Relaxed point defects in Zr3Sc2N6 (C2/m)

Each is one defect in a periodic cell, named by the atoms that it adds and removes. Nearby atoms may have rearranged, and its site needn't be the most stable one. Unless it was free, the lattice is the bulk crystal's, which may come from another functional.

One N vacancy (N47Sc16Zr24), relaxed in r2SCAN:
87
Lattice="3.7225 0 -10.4135 -5.6134 -9.6744 0.0108 3.7225 19.3489 -10.4135" pbc="T T T"
N 5.501 16.233 -19.595
Sc 0.908 8.061 -18.221
Sc 3.759 12.962 -18.177
N 4.709 11.425 -16.852
N 1.906 6.57 -16.836
N 1.708 9.685 -16.83
N 4.523 14.51 -16.833
Zr 2.797 11.258 -15.654
Zr -0.019 3.264 -15.591
Zr 0.002 6.41 -15.641
Zr 2.799 8.108 -15.619
Zr -0.004 9.668 -15.564
N 0.835 1.723 -14.376
N 1.029 4.832 -14.399
N 3.642 6.565 -14.387
N 0.838 7.945 -14.378
N 3.832 9.676 -14.419
N 0.834 11.408 -14.378
N 3.639 12.786 -14.387
N 3.642 16.235 -14.387
Sc 1.868 12.893 -13.05
Sc 1.83 3.18 -13.022
Sc 1.852 6.483 -13.008
Sc -0.937 7.981 -13.034
Sc 4.643 8.028 -13
Sc 4.651 11.294 -13.016
N 0.049 -3.11 -11.63
N -0.154 -0.004 -11.604
N 2.874 1.716 -11.614
N 0.043 3.104 -11.629
N 2.684 4.813 -11.588
N 0.049 6.552 -11.632
N 2.859 7.936 -11.626
N -0.138 9.678 -11.593
N 2.842 11.406 -11.649
N 2.662 14.514 -11.618
Zr 3.705 3.308 -10.468
Zr 1.045 11.216 -10.525
Zr 0.888 -1.6 -10.39
Zr -1.854 -0.034 -10.353
Zr 0.925 1.572 -10.39
Zr -1.866 3.262 -10.414
Zr 0.914 4.838 -10.399
Zr 3.702 6.412 -10.385
Zr 0.897 8.102 -10.394
Zr 0.905 14.485 -10.41
Zr 3.715 16.049 -10.402
N -0.832 -4.85 -9.194
N -1.017 -1.718 -9.168
N 2 0.006 -9.212
N -1.02 1.725 -9.178
N 1.783 3.108 -9.183
N -0.844 4.839 -9.195
N 1.78 6.561 -9.174
N -1.036 7.953 -9.201
N 1.965 9.684 -9.218
N 1.764 12.759 -9.2
Sc -0.011 -3.189 -7.8
Sc 2.692 1.635 -7.763
Sc -0.033 3.213 -7.803
Sc -0.023 6.473 -7.794
Sc 2.773 8.034 -7.782
Sc 2.768 11.321 -7.813
N -1.816 -6.565 -6.442
N -1.815 -3.108 -6.422
N 0.995 -1.727 -6.428
N -2.009 -0.002 -6.402
N 0.993 1.735 -6.438
N -1.818 3.112 -6.42
N 0.798 4.846 -6.406
N 0.99 7.953 -6.427
Zr -3.742 -6.403 -5.196
Zr -0.939 -4.814 -5.192
Zr -3.752 -3.265 -5.191
Zr -0.926 -1.568 -5.208
Zr -3.731 -0.009 -5.163
Zr -0.93 1.57 -5.218
Zr -0.934 4.829 -5.183
N -2.694 -4.833 -3.992
N -2.888 -1.721 -3.969
N 0.117 -0.002 -4.003
N -0.083 3.109 -3.974
Sc -4.681 -8.027 -2.591
Sc -1.891 -3.2 -2.6
N -3.706 -6.575 -1.19
N -0.873 -1.722 -1.231
Zr -0.069 -0.111 -0.125
